Relaxed surfaces of FeCo3Ni3 (R3)

Miller indices refer to the conventional cell with roughly a = 6.6 Å, c = 6.1 Å. A slab's termination, or an adsorbate's site, needn't be the most stable one. Unless it was free, the lattice is the bulk crystal's, which may come from another functional.

A (3-1-21) slab (18 Co, 6 Fe and 18 Ni atoms, net moment 62.8 μB), relaxed in r2SCAN with the first 14 atoms held:
42
Lattice="4.2928 0 0 2.152 8.6715 0 0 0 24.294" pbc="T T F"
Co 2.147 1.215 11.123
Fe 4.279 2.504 11.119
Ni 2.138 3.731 11.138
Ni 4.301 4.972 11.121
Co 2.175 6.188 11.132
Ni 4.284 7.437 11.118
Co 2.152 8.66 11.152
Ni 2.866 0.017 13.145
Ni 2.849 2.483 13.142
Co 2.864 4.932 13.147
Fe 4.996 6.222 13.143
Co 0.74 1.233 13.156
Co 5.011 3.705 13.176
Ni 2.855 7.448 13.161
Ni 2.835 0.016 7.116
Co 2.866 2.467 7.143
Fe 4.995 3.763 7.058
Ni 2.854 4.977 7.118
Ni 5.016 6.225 7.084
Co 2.873 7.405 7.122
Co 0.695 1.234 7.162
Ni 1.443 0.024 9.101
Ni 3.588 1.258 9.1
Co 1.454 2.485 9.078
Ni 3.576 3.724 9.087
Co 1.432 4.94 9.107
Co 3.595 6.172 9.078
Fe 5.736 7.456 9.082
Fe 3.567 1.271 15.181
Ni 1.427 2.485 15.195
Ni 3.603 3.734 15.17
Co 1.465 4.937 15.22
Ni 3.581 6.189 15.194
Co 5.725 7.421 15.21
Co 3.568 8.634 15.18
Co 2.142 3.67 17.143
Co 2.156 8.657 17.138
Ni 2.129 1.211 17.161
Co 4.3 2.468 17.182
Fe 4.286 4.974 17.205
Ni 2.152 6.207 17.176
Ni 4.302 7.444 17.169

A (0001) slab (18 Co, 6 Fe and 18 Ni atoms, net moment 63.3 μB), relaxed in r2SCAN with the first 14 atoms held:
42
Lattice="6.5586 0 0 3.2793 5.6799 0 0 0 24.3018" pbc="T T F"
Ni 1.416 0.262 11.133
Ni 5.624 1.095 11.133
Fe 3.279 1.893 11.115
Ni 2.799 4.323 11.133
Co 7.48 2.696 11.165
Co 5.154 3.534 11.165
Co 7.043 5.129 11.165
Fe 0 0 13.137
Co 4.2 0.803 13.187
Co 1.874 1.641 13.187
Ni 6.078 2.43 13.156
Co 3.763 3.236 13.187
Ni 7.974 4.049 13.156
Ni 5.624 4.881 13.156
Fe 0 0 7.076
Ni 6.084 2.456 7.09
Ni 7.948 4.041 7.09
Ni 5.644 4.863 7.09
Co 4.201 0.797 7.185
Co 1.869 1.643 7.185
Co 3.768 3.239 7.185
Ni 2.796 0.518 9.098
Co 7.043 1.336 9.123
Ni 4.712 2.163 9.098
Ni 2.329 2.999 9.098
Fe 6.559 3.787 9.088
Co 4.194 4.593 9.123
Co 8.439 5.431 9.123
Ni 2.784 0.54 15.197
Co 7.048 1.339 15.225
Ni 4.699 2.14 15.197
Ni 2.356 2.999 15.197
Fe 6.559 3.787 15.163
Co 4.194 4.587 15.225
Co 8.434 5.434 15.225
Ni 1.387 0.258 17.21
Ni 5.641 1.072 17.21
Fe 3.279 1.893 17.178
Co 7.46 2.699 17.153
Co 5.166 3.55 17.153
Ni 2.809 4.35 17.21
Co 7.05 5.111 17.153

A (11-20) slab (12 Co, 4 Fe and 12 Ni atoms, net moment 42.4 μB), relaxed in r2SCAN with the first 10 atoms held:
28
Lattice="4.2928 0 0 -1.4346 5.3517 0 0 0 26.7627" pbc="T T F"
Ni 3.583 0.367 11.278
Ni 1.421 1.522 11.733
Fe 3.562 2.65 12.213
Co 1.43 3.845 12.697
Co -0.717 4.992 13.134
Ni 2.849 0.759 13.629
Co 0.74 1.921 14.088
Ni 2.866 3.042 14.558
Ni 0.703 4.197 15.012
Fe 2.844 5.326 15.492
Ni 2.862 0.782 7.204
Co 0.715 1.905 7.642
Ni 2.878 3.043 8.009
Ni 0.727 4.19 8.439
Fe -1.407 5.298 8.898
Co 2.148 1.175 9.425
Co 0.001 2.308 9.835
Ni 2.128 3.442 10.345
Co 0.025 4.59 10.799
Co 2.149 1.173 15.988
Co -0.001 2.321 16.429
Ni 2.141 3.428 16.905
Co 0.025 4.618 17.349
Ni 3.575 0.382 17.871
Ni 1.42 1.528 18.329
Fe 3.579 2.613 18.773
Co 1.475 3.864 19.163
Co -0.676 4.879 19.545

A (10-11) slab (9 Co, 3 Fe and 9 Ni atoms, net moment 31.8 μB), relaxed in r2SCAN with the first 7 atoms held:
21
Lattice="4.2928 0 0 -0.7173 4.2325 0 0 0 26.0075" pbc="T T F"
Ni -0.014 2.177 11.216
Ni 1.414 0.226 11.824
Fe 2.127 2.518 12.395
Co 3.598 0.605 13.015
Co -0.005 2.899 13.627
Ni 1.431 0.95 14.181
Co 2.141 3.285 14.791
Ni 0.735 2.998 7.201
Ni 2.098 1.045 7.709
Fe 2.865 3.36 8.242
Co 0.01 1.415 8.838
Co 0.713 3.752 9.488
Ni 2.143 1.803 10.035
Co 2.86 4.133 10.644
Ni 3.56 1.321 15.366
Ni -0.018 3.597 15.963
Fe 1.422 1.666 16.525
Co 2.181 4.009 17.205
Co 3.568 2.049 17.784
Ni 0.74 0.103 18.285
Co 1.396 2.414 18.757
